Relaxed structures: ScI3

Biaxial strain was applied to ScI3 in the (0001) plane. Positive strain is tensile. The atoms and the rest of the lattice relaxed, so that the only stress is the imposed one.

ScI3 (R-3), relaxed in r2SCAN+D3(BJ) (our DFT code):
{"group": "R-3", "cell": {"a": 7.191, "c": 20.511}, "sites": [["I", "18f", 0.0007, 0.6535, 0.4186], ["Sc", "6c", 0, 0, 0.1664]]}

ScI3 (R-3), relaxed in LDA (VASP):
{"group": "R-3", "cell": {"a": 6.995, "c": 19.68}, "sites": [["I", "18f", 0.0007, 0.6587, 0.416], ["Sc", "6c", 0, 0, 0.1664]]}

ScI3 (R-3), -3% biaxial strain in the (0001) plane, relaxed in r2SCAN+D3(BJ) (our DFT code):
{"group": "R-3", "cell": {"a": 6.974, "c": 20.754}, "sites": [["I", "18f", 0.0004, 0.3393, 0.4181], ["Sc", "6c", 0, 0, 0.1665]]}

ScI3 (R-3), -3% biaxial strain in the (0001) plane, relaxed in rVV10 (our DFT code):
{"group": "R-3", "cell": {"a": 6.984, "c": 20.554}, "sites": [["I", "18f", 0.0004, 0.6647, 0.4163], ["Sc", "6c", 0, 0, 0.1665]]}

ScI3 (R-3), -3% biaxial strain in the (0001) plane, relaxed in LDA (VASP):
{"group": "R-3", "cell": {"a": 6.785, "c": 19.97}, "sites": [["I", "18f", 0.0003, 0.3342, 0.4156], ["Sc", "6c", 0, 0, 0.1666]]}

ScI3 (R-3), -3% biaxial strain in the (0001) plane, relaxed in HSE06+D3 (VASP):
{"group": "R-3", "cell": {"a": 7.027, "c": 21.397}, "sites": [["I", "18f", 0.0003, 0.6566, 0.4207], ["Sc", "6c", 0, 0, 0.1666]]}

ScI3 (R-3), -1.5% biaxial strain in the (0001) plane, relaxed in r2SCAN+D3(BJ) (our DFT code):
{"group": "R-3", "cell": {"a": 7.082, "c": 20.628}, "sites": [["I", "18f", 0.0006, 0.6576, 0.4184], ["Sc", "6c", 0, 0, 0.1665]]}

ScI3 (R-3), -1.5% biaxial strain in the (0001) plane, relaxed in rVV10 (our DFT code):
{"group": "R-3", "cell": {"a": 7.092, "c": 20.391}, "sites": [["I", "18f", 0.0006, 0.339, 0.4165], ["Sc", "6c", 0, 0, 0.1665]]}

ScI3 (R-3), -1.5% biaxial strain in the (0001) plane, relaxed in LDA (VASP):
{"group": "R-3", "cell": {"a": 6.89, "c": 19.82}, "sites": [["I", "18f", 0.0005, 0.3378, 0.4158], ["Sc", "6c", 0, 0, 0.1665]]}

ScI3 (R-3), -1.5% biaxial strain in the (0001) plane, relaxed in HSE06+D3 (VASP):
{"group": "R-3", "cell": {"a": 7.136, "c": 21.296}, "sites": [["I", "18f", 0.0004, 0.6524, 0.421], ["Sc", "6c", 0, 0, 0.1665]]}

ScI3 (R-3), +1.5% biaxial strain in the (0001) plane, relaxed in r2SCAN+D3(BJ) (our DFT code):
{"group": "R-3", "cell": {"a": 7.298, "c": 20.404}, "sites": [["I", "18f", 0.0009, 0.6492, 0.4188], ["Sc", "6c", 0, 0, 0.1664]]}

ScI3 (R-3), +1.5% biaxial strain in the (0001) plane, relaxed in rVV10 (our DFT code):
{"group": "R-3", "cell": {"a": 7.308, "c": 20.088}, "sites": [["I", "18f", 0.0011, 0.654, 0.4168], ["Sc", "6c", 0, 0, 0.1663]]}

ScI3 (R-3), +1.5% biaxial strain in the (0001) plane, relaxed in LDA (VASP):
{"group": "R-3", "cell": {"a": 7.1, "c": 19.551}, "sites": [["I", "18f", 0.0009, 0.6542, 0.4162], ["Sc", "6c", 0, 0, 0.1663]]}

ScI3 (R-3), +1.5% biaxial strain in the (0001) plane, relaxed in HSE06+D3 (VASP):
{"group": "R-3", "cell": {"a": 7.353, "c": 21.108}, "sites": [["I", "18f", 0.0005, 0.3575, 0.4215], ["Sc", "6c", 0, 0, 0.1665]]}

ScI3 (R-3), +3% biaxial strain in the (0001) plane, relaxed in r2SCAN+D3(BJ) (our DFT code):
{"group": "R-3", "cell": {"a": 7.405, "c": 20.303}, "sites": [["I", "18f", 0.001, 0.3564, 0.419], ["Sc", "6c", 0, 0, 0.1663]]}

ScI3 (R-3), +3% biaxial strain in the (0001) plane, relaxed in rVV10 (our DFT code):
{"group": "R-3", "cell": {"a": 7.416, "c": 19.951}, "sites": [["I", "18f", 0.0013, 0.6497, 0.4169], ["Sc", "6c", 0, 0, 0.1662]]}

ScI3 (R-3), +3% biaxial strain in the (0001) plane, relaxed in LDA (VASP):
{"group": "R-3", "cell": {"a": 7.205, "c": 19.434}, "sites": [["I", "18f", 0.0012, 0.6491, 0.4162], ["Sc", "6c", 0, 0, 0.1662]]}

ScI3 (R-3), +3% biaxial strain in the (0001) plane, relaxed in HSE06+D3 (VASP):
{"group": "R-3", "cell": {"a": 7.462, "c": 21.023}, "sites": [["I", "18f", 0.0006, 0.6382, 0.4217], ["Sc", "6c", 0, 0, 0.1664]]}

ScI3 (R-3), +3% biaxial strain in the (0001) plane, other dimensions held, relaxed in r2SCAN+D3(BJ) (our DFT code):
{"group": "R-3", "cell": {"a": 7.405, "c": 20.505}, "sites": [["I", "18f", 0.0009, 0.3568, 0.4195], ["Sc", "6c", 0, 0, 0.1664]]}

ScI3 (R-3), +3% biaxial strain in the (0001) plane, other dimensions held, relaxed in rVV10 (our DFT code):
{"group": "R-3", "cell": {"a": 7.416, "c": 20.235}, "sites": [["I", "18f", 0.0011, 0.6486, 0.4176], ["Sc", "6c", 0, 0, 0.1663]]}

ScI3 (R-3), +3% biaxial strain in the (0001) plane, other dimensions held, relaxed in LDA (VASP):
{"group": "R-3", "cell": {"a": 7.205, "c": 19.679}, "sites": [["I", "18f", 0.001, 0.6481, 0.4169], ["Sc", "6c", 0, 0, 0.1663]]}

ScI3 (R-3), +3% biaxial strain in the (0001) plane, other dimensions held, relaxed in HSE06+D3 (VASP):
{"group": "R-3", "cell": {"a": 7.462, "c": 21.197}, "sites": [["I", "18f", 0.0005, 0.6378, 0.4222], ["Sc", "6c", 0, 0, 0.1665]]}
